Relaxed point defects in SiC (P63mc)

Each is one defect in a periodic cell, named by the atoms that it adds and removes. Nearby atoms may have rearranged, and its site needn't be the most stable one. Unless it was free, the lattice is the bulk crystal's, which may come from another functional.

Ni in place of one Si atom (C72NiSi71, charge +1, atomic moments summing to 0.7 μB), relaxed in r2SCAN:
144
Lattice="9.237 0 0 4.6185 7.9994 0 0 0 20.1366" pbc="T T T"
Si 6.158 5.337 0.001
C 6.163 0.001 1.89
C 1.572 2.697 1.875
C 4.619 2.674 1.883
C 7.667 2.728 1.875
C 3.083 5.332 1.885
C 6.156 5.334 1.888
C 9.235 5.345 1.887
C 4.645 7.942 1.899
C 7.702 7.993 1.889
Si 3.085 1.747 2.538
Si 6.165 1.762 2.534
Ni 9.223 1.774 2.495
Si 4.626 4.451 2.522
Si 7.7 4.474 2.522
Si 10.758 4.473 2.532
Si 6.18 7.099 2.53
Si 9.244 7.117 2.52
Si 12.307 7.117 2.537
C 3.09 1.777 4.408
C 6.165 1.78 4.406
C 9.251 1.766 4.431
C 4.625 4.444 4.402
C 10.784 4.45 4.405
C 7.702 4.451 4.402
C 6.171 7.101 4.407
C 9.247 7.114 4.404
C 12.322 7.104 4.409
Si 1.57 0.871 5.033
Si 4.631 0.89 5.047
Si 7.69 0.876 5.031
Si 3.09 3.56 5.04
Si 6.168 3.562 5.04
Si 9.243 3.58 5.023
Si 4.632 6.221 5.043
Si 7.713 6.226 5.047
Si 10.784 6.227 5.048
C 1.553 0.896 6.928
C 4.635 0.896 6.931
C 7.717 0.898 6.926
C 3.094 3.563 6.926
C 6.173 3.564 6.926
C 9.252 3.557 6.924
C 4.635 6.228 6.928
C 7.715 6.229 6.93
C 10.791 6.229 6.931
Si 3.093 1.785 7.557
Si 6.169 1.787 7.556
Si 9.251 1.782 7.558
Si 4.631 4.449 7.557
Si 7.707 4.45 7.557
Si 10.792 4.449 7.556
Si 6.171 7.111 7.559
Si 9.25 7.116 7.563
Si 12.331 7.112 7.557
C 3.088 1.781 9.439
C 6.17 1.781 9.438
C 9.247 1.781 9.441
C 4.628 4.448 9.439
C 7.709 4.447 9.44
C 10.785 4.447 9.439
C 6.168 7.116 9.441
C 9.248 7.116 9.443
C 12.326 7.116 9.439
Si 0.007 0.001 10.07
Si 3.086 0.002 10.07
Si 6.166 0.002 10.071
Si 1.546 2.668 10.07
Si 4.626 2.668 10.068
Si 7.705 2.668 10.07
Si 3.086 5.335 10.068
Si 6.165 5.334 10.069
Si 9.244 5.335 10.07
C 0.003 0 11.956
C 3.082 0.001 11.956
C 6.161 0.001 11.957
C 1.543 2.667 11.956
C 4.621 2.666 11.954
C 7.7 2.667 11.956
C 3.081 5.333 11.955
C 6.161 5.333 11.955
C 9.24 5.333 11.956
Si 1.539 0.887 12.58
Si 4.618 0.887 12.581
Si 7.697 0.887 12.581
Si 3.079 3.553 12.58
Si 6.157 3.553 12.58
Si 9.237 3.554 12.58
Si 4.618 6.22 12.58
Si 7.697 6.22 12.58
Si 10.776 6.22 12.581
C 1.536 0.886 14.469
C 4.615 0.886 14.47
C 7.694 0.886 14.47
C 3.075 3.552 14.469
C 6.154 3.552 14.47
C 9.233 3.553 14.469
C 4.614 6.219 14.47
C 7.693 6.219 14.468
C 10.773 6.219 14.47
Si 3.073 1.772 15.097
Si 6.151 1.772 15.097
Si 9.231 1.773 15.096
Si 4.611 4.439 15.096
Si 7.69 4.44 15.095
Si 10.77 4.44 15.096
Si 6.152 7.105 15.096
Si 9.23 7.105 15.097
Si 12.309 7.106 15.097
C 3.069 1.77 16.996
C 6.148 1.771 16.996
C 9.227 1.772 16.995
C 4.606 4.438 16.999
C 7.686 4.438 16.993
C 10.766 4.439 16.993
C 6.148 7.103 16.994
C 9.227 7.103 16.996
C 12.306 7.105 16.996
Si 1.533 0.883 17.608
Si 4.612 0.883 17.615
Si 7.69 0.885 17.612
Si 3.068 3.55 17.609
Si 6.151 3.551 17.61
Si 9.228 3.555 17.605
Si 4.611 6.222 17.613
Si 7.69 6.218 17.614
Si 10.769 6.219 17.614
C 1.538 0.886 19.506
C 4.615 0.885 19.511
C 7.695 0.891 19.511
C 3.073 3.555 19.511
C 6.148 3.559 19.508
C 9.23 3.561 19.5
C 4.614 6.219 19.515
C 7.692 6.22 19.508
C 10.772 6.222 19.51
Si 6.158 0.002 20.133
Si 9.238 0.014 20.124
Si 4.616 2.663 20.127
Si 7.702 2.67 20.114
Si 10.758 2.663 20.104
Si 9.234 5.34 20.13
Si 12.31 5.337 20.131
Si 7.698 7.998 20.132

Al in place of one Si atom (AlC152Si151, charge -1), relaxed in r2SCAN:
304
Lattice="10.7765 7.9994 0 -1.5395 13.3324 0 3.079 0 20.1366" pbc="T T T"
Si 0.001 -0.001 0.007
Si 1.537 2.664 0.001
Si -0.003 5.331 0.001
Si 3.077 5.332 0.001
Si 6.157 5.335 0.001
Si 1.539 7.998 0.002
Si 4.617 7.998 0.007
Si 7.697 8.001 0.005
Si 0.001 10.666 0.002
Si 3.082 10.664 0.001
Si 6.16 10.664 0.005
Si 9.235 10.664 0.005
Si 1.541 13.33 0.001
Si 4.621 13.331 0.001
Si 7.697 13.333 0.007
Si 3.079 15.998 0.001
Si 6.158 16 0.002
Si 9.236 15.999 0.002
Si 7.697 18.668 0.001
C 1.54 2.665 1.892
C -0.001 5.333 1.892
C 3.077 5.331 1.892
C 6.157 5.333 1.892
C 1.538 7.998 1.893
C 4.614 7.997 1.897
C 7.698 7.998 1.896
C 10.781 7.997 1.897
C 0.002 10.665 1.893
C 3.08 10.665 1.892
C 6.157 10.666 1.896
C 9.238 10.666 1.896
C 1.542 13.331 1.892
C 4.62 13.333 1.892
C 7.697 13.337 1.897
C 3.079 15.999 1.892
C 6.158 16.002 1.893
C 9.237 16.001 1.893
C 7.698 18.667 1.892
Si 1.538 4.443 2.517
Si 4.618 4.445 2.517
Si -0.001 7.11 2.518
Si 3.077 7.109 2.519
Si 6.158 7.111 2.519
Si 9.238 7.112 2.519
Si 1.541 9.777 2.518
Si 4.62 9.776 2.519
Si 7.698 9.778 2.519
Si 10.777 9.776 2.519
Si 0.003 12.443 2.519
Si 3.082 12.443 2.517
Si 6.16 12.444 2.519
Si 9.236 12.444 2.519
Si 1.54 15.109 2.517
Si 4.62 15.111 2.518
Si 7.698 15.113 2.52
Si 6.159 17.78 2.518
Si 9.238 17.779 2.518
C 1.539 4.444 4.406
C 4.618 4.444 4.405
C -0.001 7.112 4.406
C 3.077 7.11 4.407
C 6.157 7.11 4.407
C 9.238 7.111 4.407
C 1.54 9.777 4.406
C 4.618 9.777 4.407
C 7.698 9.778 4.407
C 10.778 9.777 4.407
C 0.003 12.443 4.407
C 3.081 12.444 4.406
C 6.159 12.445 4.407
C 9.237 12.445 4.407
C 1.541 15.11 4.405
C 4.619 15.112 4.406
C 7.697 15.113 4.407
C 6.158 17.778 4.406
C 9.238 17.778 4.406
Si 1.541 0.889 5.039
Si 3.079 3.555 5.038
Si 1.538 6.222 5.038
Si 4.618 6.222 5.038
Si 7.698 6.224 5.038
Si 0.001 8.89 5.038
Si 3.08 8.888 5.038
Si 6.159 8.889 5.037
Si 9.238 8.889 5.038
Si 1.542 11.555 5.038
Si 4.621 11.555 5.038
Si 7.698 11.555 5.038
Si 10.776 11.555 5.038
Si 3.081 14.222 5.038
Si 6.159 14.223 5.039
Si 9.237 14.222 5.038
Si 4.619 16.89 5.038
Si 7.698 16.89 5.039
Si 9.239 19.556 5.039
C 1.541 0.89 6.93
C 3.079 3.556 6.93
C 1.539 6.223 6.93
C 4.618 6.222 6.929
C 7.698 6.223 6.93
C 3.08 8.889 6.931
C 6.159 8.889 6.929
C 9.238 8.889 6.93
C 1.542 11.555 6.93
C 4.621 11.555 6.929
C 7.699 11.556 6.93
C 10.777 11.555 6.93
C 3.081 14.222 6.93
C 6.159 14.223 6.931
C 9.237 14.223 6.93
C 4.619 16.889 6.931
C 7.698 16.89 6.931
C 10.777 16.89 6.93
C 9.238 19.556 6.93
Si 3.08 1.778 7.558
Si 1.539 4.444 7.558
Si 4.618 4.444 7.557
Si 3.079 7.11 7.557
Si 6.157 7.111 7.555
Si 9.238 7.112 7.558
Si 1.54 9.778 7.557
Si 4.62 9.777 7.556
Si 7.699 9.778 7.557
Si 10.777 9.777 7.56
Si 0.002 12.445 7.558
Si 3.081 12.444 7.556
Si 6.16 12.444 7.557
Si 9.238 12.444 7.558
Si 4.619 15.111 7.558
Si 7.698 15.112 7.558
Si 10.777 15.112 7.556
Si 6.159 17.778 7.558
Si 9.238 17.779 7.558
C 3.08 1.777 9.442
C 1.54 4.444 9.441
C 4.618 4.443 9.442
C 3.079 7.11 9.442
C 6.156 7.109 9.438
C 9.237 7.111 9.441
C 1.54 9.778 9.442
C 4.62 9.777 9.441
C 7.698 9.777 9.44
C 10.777 9.777 9.444
C 3.083 12.442 9.438
C 6.16 12.444 9.442
C 9.238 12.444 9.441
C 4.619 15.11 9.443
C 7.698 15.111 9.443
C 10.777 15.114 9.438
C 6.158 17.777 9.443
C 9.237 17.778 9.442
C 10.777 20.443 9.442
Si 1.539 2.666 10.078
Si 4.617 2.665 10.074
Si 3.078 5.332 10.073
Si 6.157 5.332 10.071
Si 1.539 8 10.071
Si 4.618 7.998 10.07
Si 7.694 7.998 10.069
Si 10.776 8 10.078
Si 3.081 10.666 10.071
Si 6.16 10.665 10.073
Si 9.238 10.665 10.078
Si 1.543 13.33 10.07
Si 4.62 13.331 10.071
Si 7.699 13.331 10.073
Si 10.777 13.336 10.07
Si 6.158 15.999 10.073
Si 9.237 16 10.071
Si 7.697 18.667 10.073
Si 10.776 18.667 10.073
C 7.688 7.994 11.945
C 1.548 13.327 11.945
C 10.777 13.342 11.945
C 1.539 2.665 11.96
C 4.618 2.664 11.958
C 3.078 5.332 11.958
C 6.155 5.329 11.956
C 1.539 8.003 11.956
C 4.615 7.997 11.955
C 10.776 8 11.96
C 3.082 10.664 11.955
C 6.159 10.665 11.957
C 9.238 10.665 11.959
C 4.623 13.331 11.956
C 7.699 13.332 11.958
C 6.158 15.998 11.958
C 9.235 16.003 11.956
C 7.696 18.666 11.958
C 10.776 18.666 11.958
Si 3.074 3.551 12.59
Si 6.155 3.552 12.587
Si 1.538 6.224 12.585
Si 4.616 6.219 12.586
Si 7.693 6.221 12.586
Si 3.079 8.887 12.586
Si 6.156 8.885 12.585
Si 9.226 8.882 12.598
Si 12.325 8.881 12.598
Si 1.542 11.553 12.585
Si 4.621 11.553 12.586
Si 7.702 11.552 12.59
Si 10.777 11.566 12.598
Si 3.081 14.217 12.586
Si 6.161 14.219 12.587
Si 9.238 14.224 12.586
Si 7.696 16.89 12.587
Si 10.775 16.89 12.586
Si 9.236 19.559 12.59
C 9.165 8.846 14.445
C 12.387 8.845 14.445
C 10.776 11.636 14.444
C 6.155 3.549 14.474
C 3.077 3.551 14.474
C 1.546 6.235 14.472
C 4.615 6.217 14.472
C 7.686 6.207 14.472
C 3.078 8.887 14.472
C 6.141 8.886 14.471
C 1.548 11.541 14.472
C 4.622 11.553 14.472
C 7.701 11.553 14.474
C 3.096 14.217 14.472
C 6.163 14.22 14.473
C 9.23 14.236 14.472
C 7.694 16.891 14.473
C 10.774 16.891 14.472
C 9.235 19.556 14.474
Si 3.077 1.76 15.095
Si 4.612 4.437 15.104
Si 7.691 4.441 15.104
Si 3.079 7.112 15.103
Si 6.154 7.108 15.102
Si 9.223 7.119 15.095
Si 1.541 9.774 15.103
Si 4.615 9.774 15.103
Si 7.699 9.762 15.095
Al 10.776 9.776 15.107
Si 3.082 12.44 15.102
Si 6.165 12.439 15.104
Si 9.251 12.449 15.095
Si 12.302 12.447 15.095
Si 4.622 15.105 15.104
Si 7.698 15.114 15.104
Si 10.776 15.112 15.102
Si 9.234 17.782 15.104
Si 10.787 20.45 15.095
C 3.078 1.773 16.997
C 4.616 4.44 16.999
C 7.694 4.442 17
C 3.078 7.109 16.999
C 6.155 7.108 16.998
C 9.233 7.11 16.997
C 1.538 9.774 16.999
C 4.617 9.776 16.999
C 7.696 9.774 16.997
C 3.079 12.441 16.998
C 6.159 12.441 16.999
C 9.239 12.443 16.997
C 12.313 12.442 16.997
C 4.619 15.107 17
C 7.697 15.11 17
C 10.776 15.11 16.998
C 9.235 17.777 16.999
C 10.776 20.442 16.997
C 10.775 9.775 17.087
Si 3.073 3.549 17.618
Si 6.155 3.553 17.622
Si 4.617 6.219 17.621
Si 7.698 6.223 17.621
Si 10.774 6.227 17.618
Si 3.078 8.887 17.622
Si 6.161 8.888 17.62
Si 9.247 8.894 17.63
Si 12.303 8.893 17.63
Si 10.776 11.54 17.631
Si 1.535 11.556 17.621
Si 4.619 11.554 17.621
Si 7.703 11.55 17.618
Si 3.074 14.22 17.621
Si 6.159 14.219 17.622
Si 9.238 14.216 17.622
Si 12.314 14.215 17.621
Si 7.697 16.888 17.622
Si 10.774 16.887 17.622
C 3.078 3.553 19.512
C 6.156 3.553 19.513
C 4.615 6.22 19.512
C 7.694 6.22 19.514
C 10.775 6.222 19.512
C 3.079 8.888 19.513
C 6.156 8.886 19.513
C 9.228 8.883 19.526
C 12.324 8.882 19.527
C 4.62 11.552 19.512
C 7.699 11.554 19.512
C 10.776 11.564 19.527
C 3.081 14.218 19.514
C 6.159 14.22 19.513
C 9.237 14.224 19.514
C 12.315 14.223 19.513
C 7.696 16.888 19.513
C 10.776 16.889 19.513
C 12.318 19.553 19.513

In in place of one Si atom (C72InSi71, charge -1), loosely relaxed in r2SCAN:
144
Lattice="9.237 0 0 4.6185 7.9994 0 0 0 20.1366" pbc="T T T"
Si 7.694 2.663 0.011
Si 10.772 2.663 0.012
Si 9.233 5.337 0.02
Si 7.7 7.992 0.02
Si 10.766 7.992 0.02
Si 13.852 7.995 0.011
C 1.542 2.668 1.903
C 4.618 2.666 1.891
C 7.695 2.668 1.902
C 3.079 5.333 1.892
C 6.158 5.333 1.891
C 9.237 5.341 1.91
C 4.619 7.997 1.902
C 7.705 7.995 1.909
C 10.77 7.995 1.909
Si 3.083 1.779 2.52
Si 6.16 1.78 2.52
Si 9.24 1.78 2.519
Si 4.622 4.447 2.514
Si 7.701 4.448 2.52
Si 10.779 4.448 2.52
Si 6.162 7.113 2.52
Si 9.24 7.113 2.537
Si 12.318 7.113 2.52
C 3.086 1.784 4.407
C 6.163 1.784 4.407
C 9.243 1.783 4.407
C 4.625 4.45 4.403
C 7.703 4.451 4.407
C 10.784 4.451 4.407
C 6.164 7.115 4.406
C 9.243 7.116 4.418
C 12.322 7.115 4.407
Si 1.549 0.897 5.038
Si 4.628 0.899 5.04
Si 7.706 0.897 5.037
Si 3.089 3.564 5.037
Si 6.167 3.564 5.037
Si 9.246 3.564 5.038
Si 4.628 6.229 5.037
Si 7.705 6.229 5.04
Si 10.787 6.229 5.04
C 1.553 0.9 6.928
C 4.631 0.903 6.925
C 7.71 0.901 6.928
C 3.093 3.568 6.926
C 6.17 3.568 6.926
C 9.25 3.567 6.928
C 4.631 6.233 6.926
C 7.708 6.232 6.925
C 10.792 6.232 6.925
Si 9.247 7.12 7.542
Si 3.09 1.788 7.556
Si 6.167 1.788 7.555
Si 9.247 1.787 7.558
Si 4.629 4.453 7.557
Si 7.706 4.453 7.556
Si 10.788 4.453 7.556
Si 6.167 7.118 7.556
Si 12.327 7.119 7.556
C 3.088 1.786 9.435
C 6.165 1.786 9.435
C 9.245 1.785 9.439
C 4.627 4.451 9.44
C 7.704 4.451 9.435
C 10.786 4.451 9.435
C 6.166 7.116 9.435
C 9.245 7.118 9.406
C 12.324 7.116 9.435
Si 0.005 0.004 10.074
Si 6.155 -0.001 10.053
Si 1.545 2.671 10.075
Si 4.624 2.671 10.073
Si 7.702 2.671 10.074
Si 3.084 5.338 10.074
Si 6.164 5.338 10.074
Si 9.242 5.348 10.053
Si 7.712 7.999 10.053
C 9.238 5.35 11.915
C 7.713 7.993 11.916
C 10.766 7.993 11.916
C 0.001 0.001 11.952
C 1.54 2.667 11.954
C 4.62 2.667 11.957
C 7.699 2.667 11.953
C 3.08 5.334 11.957
C 6.159 5.334 11.957
Si 1.562 0.87 12.571
Si 4.618 0.88 12.577
Si 7.673 0.873 12.573
Si 3.074 3.551 12.59
Si 6.16 3.551 12.59
Si 9.234 3.584 12.57
Si 4.617 6.224 12.59
Si 7.701 6.223 12.578
Si 10.769 6.224 12.577
C 1.697 0.78 14.392
C 7.536 0.792 14.391
C 9.225 3.746 14.392
C 4.613 0.887 14.467
C 3.068 3.546 14.477
C 6.156 3.547 14.476
C 4.613 6.22 14.476
C 7.69 6.215 14.468
C 10.774 6.215 14.467
Si 3.084 1.743 15.085
Si 6.139 1.747 15.084
In 9.237 1.777 15.119
Si 4.609 4.435 15.099
Si 7.702 4.458 15.086
Si 10.753 4.461 15.085
Si 6.174 7.102 15.085
Si 9.228 7.102 15.09
Si 12.283 7.105 15.084
C 3.062 1.761 16.997
C 6.151 1.761 16.997
C 4.607 4.433 16.998
C 7.692 4.432 16.999
C 10.758 4.432 16.998
C 6.148 7.105 16.998
C 9.225 7.099 16.996
C 12.302 7.106 16.997
C 9.226 1.767 17.237
Si 4.61 0.879 17.617
Si 3.066 3.544 17.61
Si 6.154 3.543 17.611
Si 4.609 6.219 17.611
Si 7.689 6.214 17.618
Si 10.767 6.214 17.617
Si 1.531 0.878 17.668
Si 7.688 0.88 17.667
Si 9.227 3.549 17.667
C 4.612 0.879 19.518
C 3.07 3.548 19.511
C 6.153 3.548 19.511
C 4.612 6.217 19.511
C 7.694 6.217 19.519
C 10.767 6.217 19.518
C 1.552 0.871 19.556
C 7.673 0.872 19.555
C 9.23 3.572 19.556
Si 4.615 2.662 20.132
Si 6.155 5.33 20.133
Si 12.311 5.33 20.133

In in place of one Si atom (C72InSi71, charge +1), loosely relaxed in r2SCAN:
144
Lattice="9.237 0 0 4.6185 7.9994 0 0 0 20.1366" pbc="T T T"
Si 4.607 2.664 0.017
Si 7.685 2.666 0.029
Si 10.765 2.664 0.029
Si 6.148 5.33 0.016
Si 9.225 5.336 0.037
Si 12.305 5.33 0.016
Si 7.692 7.992 0.038
Si 10.758 7.992 0.036
Si 13.845 7.994 0.03
C 9.232 0 1.908
C 4.613 2.667 1.899
C 7.69 2.669 1.907
C 10.773 2.668 1.908
C 6.154 5.335 1.898
C 9.232 5.342 1.914
C 12.311 5.335 1.899
C 7.699 7.997 1.915
C 10.766 7.998 1.913
Si 3.078 1.782 2.53
Si 6.155 1.782 2.53
Si 9.235 1.782 2.529
Si 4.617 4.448 2.524
Si 7.696 4.449 2.53
Si 10.775 4.449 2.529
Si 6.157 7.114 2.53
Si 9.236 7.115 2.545
Si 12.313 7.114 2.529
C 3.082 1.786 4.412
C 6.16 1.786 4.411
C 9.24 1.786 4.412
C 4.622 4.453 4.407
C 7.7 4.453 4.411
C 10.78 4.453 4.411
C 6.161 7.119 4.412
C 9.24 7.119 4.421
C 12.319 7.119 4.41
Si 1.545 0.9 5.038
Si 4.625 0.902 5.039
Si 7.703 0.9 5.037
Si 3.085 3.567 5.036
Si 6.163 3.567 5.036
Si 9.243 3.567 5.037
Si 4.624 6.233 5.035
Si 7.702 6.232 5.038
Si 10.785 6.232 5.038
C 1.55 0.904 6.931
C 4.629 0.907 6.926
C 7.707 0.904 6.929
C 3.091 3.572 6.928
C 6.167 3.572 6.928
C 9.247 3.571 6.93
C 4.629 6.236 6.927
C 7.706 6.236 6.926
C 10.789 6.236 6.925
Si 3.087 1.793 7.545
Si 6.165 1.793 7.543
Si 9.244 1.791 7.547
Si 4.627 4.458 7.547
Si 7.704 4.457 7.544
Si 10.786 4.457 7.544
Si 6.165 7.122 7.544
Si 9.245 7.124 7.529
Si 12.325 7.122 7.542
C 3.085 1.789 9.434
C 6.161 1.79 9.433
C 9.243 1.788 9.439
C 4.624 4.455 9.439
C 7.701 4.456 9.434
C 10.784 4.455 9.433
C 6.164 7.12 9.433
C 9.242 7.12 9.403
C 12.321 7.119 9.432
Si 0.003 0.007 10.05
Si 3.091 0.004 10.034
Si 6.154 0.005 10.028
Si 9.241 5.351 10.034
Si 4.62 2.676 10.056
Si 7.7 2.676 10.051
Si 10.781 2.676 10.056
Si 6.161 5.343 10.058
Si 12.319 5.341 10.057
C 7.691 2.673 11.949
C 9.234 5.353 11.909
C 7.711 7.993 11.91
C 10.752 7.99 11.912
C 13.853 7.998 11.948
C 4.615 2.672 11.954
C 10.774 2.67 11.95
C 6.157 5.338 11.955
C 12.314 5.336 11.955
Si 1.561 0.879 12.543
Si 7.675 0.882 12.528
Si 9.234 3.587 12.547
Si 4.61 0.891 12.555
Si 3.071 3.556 12.578
Si 6.153 3.558 12.578
Si 4.614 6.223 12.579
Si 7.7 6.227 12.569
Si 10.768 6.221 12.559
C 1.696 0.764 14.377
C 7.467 0.755 14.364
C 9.209 3.746 14.381
C 4.596 0.869 14.454
C 3.062 3.551 14.474
C 6.149 3.555 14.473
C 4.608 6.218 14.473
C 7.687 6.218 14.465
C 10.749 6.214 14.457
Si 3.075 1.782 15.123
Si 6.121 1.794 15.127
In 9.239 1.783 15.132
Si 4.605 4.439 15.115
Si 10.766 4.449 15.116
Si 7.694 4.471 15.104
Si 6.175 7.09 15.108
Si 9.217 7.098 15.116
Si 12.3 7.075 15.124
C 3.053 1.764 17.008
C 6.14 1.766 17.007
C 4.596 4.432 17.004
C 7.682 4.434 17.001
C 10.75 4.431 17.005
C 6.141 7.103 17.003
C 9.218 7.1 17.004
C 12.295 7.103 17.005
C 9.216 1.767 17.216
Si 4.597 0.875 17.645
Si 3.057 3.546 17.642
Si 6.142 3.552 17.639
Si 4.604 6.213 17.638
Si 7.68 6.212 17.643
Si 10.754 6.211 17.645
Si 1.521 0.868 17.69
Si 7.672 0.874 17.689
Si 9.211 3.553 17.688
C 4.605 0.882 19.527
C 3.064 3.55 19.522
C 6.146 3.55 19.519
C 4.605 6.218 19.519
C 7.687 6.218 19.527
C 10.761 6.218 19.526
C 1.543 0.873 19.559
C 7.669 0.875 19.555
C 9.223 3.57 19.558

In in place of one Si atom (C72InSi71, atomic moments summing to 0.6 μB), loosely relaxed in r2SCAN:
144
Lattice="9.237 0 0 4.6185 7.9994 0 0 0 20.1366" pbc="T T T"
Si 4.614 2.661 0.007
Si 7.693 2.663 0.021
Si 10.772 2.662 0.02
Si 6.155 5.33 0.007
Si 9.233 5.336 0.028
Si 12.31 5.33 0.007
Si 7.699 7.991 0.028
Si 10.764 7.991 0.03
Si 13.851 7.994 0.021
C 1.541 2.667 1.904
C 4.618 2.666 1.895
C 7.695 2.667 1.904
C 3.079 5.332 1.895
C 6.158 5.332 1.895
C 9.237 5.34 1.911
C 4.618 7.997 1.904
C 7.703 7.995 1.91
C 10.769 7.995 1.911
Si 3.082 1.779 2.524
Si 6.16 1.779 2.524
Si 9.24 1.78 2.523
Si 4.621 4.446 2.519
Si 7.7 4.448 2.524
Si 10.779 4.448 2.524
Si 6.162 7.112 2.524
Si 9.239 7.113 2.539
Si 12.318 7.112 2.524
C 3.086 1.784 4.408
C 6.164 1.784 4.408
C 9.243 1.784 4.407
C 4.625 4.45 4.405
C 7.703 4.451 4.408
C 10.784 4.45 4.408
C 6.165 7.116 4.408
C 9.243 7.116 4.418
C 12.322 7.116 4.407
Si 1.549 0.897 5.036
Si 4.628 0.899 5.037
Si 7.707 0.897 5.036
Si 3.089 3.564 5.035
Si 6.167 3.564 5.035
Si 9.247 3.564 5.036
Si 4.628 6.23 5.035
Si 7.705 6.229 5.037
Si 10.788 6.229 5.037
C 1.554 0.901 6.927
C 4.632 0.904 6.923
C 7.711 0.901 6.927
C 3.094 3.568 6.925
C 6.17 3.568 6.926
C 9.251 3.568 6.928
C 4.632 6.233 6.925
C 7.709 6.233 6.924
C 10.793 6.232 6.924
Si 3.091 1.789 7.548
Si 6.168 1.789 7.547
Si 9.248 1.788 7.549
Si 7.707 4.454 7.548
Si 10.79 4.453 7.548
Si 6.168 7.119 7.547
Si 9.248 7.121 7.532
Si 12.328 7.119 7.546
Si 4.63 4.454 7.551
C 3.089 1.786 9.433
C 6.166 1.786 9.432
C 9.246 1.785 9.437
C 4.628 4.452 9.439
C 7.705 4.453 9.433
C 10.787 4.452 9.433
C 6.168 7.116 9.432
C 9.247 7.118 9.402
C 12.325 7.116 9.432
Si 3.095 0 10.04
Si 6.157 0 10.037
Si 9.244 5.348 10.041
Si 0.007 0.003 10.056
Si 1.547 2.672 10.062
Si 4.624 2.672 10.063
Si 7.703 2.673 10.058
Si 3.086 5.338 10.063
Si 6.165 5.339 10.064
C 7.698 2.671 11.948
C 9.239 5.351 11.911
C 4.623 7.997 11.947
C 7.715 7.992 11.91
C 10.763 7.992 11.914
C 1.541 2.668 11.95
C 4.621 2.668 11.955
C 3.082 5.334 11.955
C 6.163 5.336 11.956
Si 1.565 0.873 12.549
Si 7.679 0.877 12.531
Si 4.615 0.883 12.559
Si 3.075 3.552 12.581
Si 6.158 3.555 12.581
Si 9.236 3.585 12.553
Si 4.619 6.22 12.58
Si 7.705 6.224 12.571
Si 10.77 6.22 12.562
C 1.698 0.768 14.38
C 7.489 0.762 14.37
C 9.218 3.744 14.384
C 4.613 0.876 14.457
C 3.069 3.549 14.475
C 6.156 3.554 14.474
C 4.617 6.217 14.473
C 7.693 6.216 14.465
C 10.767 6.218 14.459
Si 3.083 1.766 15.106
Si 6.126 1.784 15.116
In 9.252 1.788 15.133
Si 4.61 4.437 15.11
Si 7.7 4.466 15.096
Si 10.763 4.454 15.101
Si 6.179 7.091 15.098
Si 9.224 7.097 15.102
Si 12.302 7.074 15.113
C 3.061 1.763 17.002
C 6.149 1.765 17.006
C 4.605 4.432 17.003
C 7.691 4.434 17.001
C 10.757 4.431 17
C 6.149 7.104 17
C 9.226 7.1 16.997
C 12.303 7.104 17.004
C 9.221 1.765 17.227
Si 4.607 0.877 17.633
Si 3.065 3.546 17.629
Si 6.153 3.55 17.629
Si 4.613 6.216 17.628
Si 7.69 6.214 17.632
Si 10.764 6.213 17.632
Si 1.531 0.873 17.679
Si 7.684 0.877 17.684
Si 9.223 3.552 17.679
C 4.611 0.879 19.522
C 3.07 3.548 19.517
C 6.152 3.548 19.518
C 4.611 6.216 19.517
C 7.694 6.217 19.522
C 10.766 6.217 19.522
C 1.549 0.871 19.556
C 7.671 0.871 19.558
C 9.229 3.57 19.557
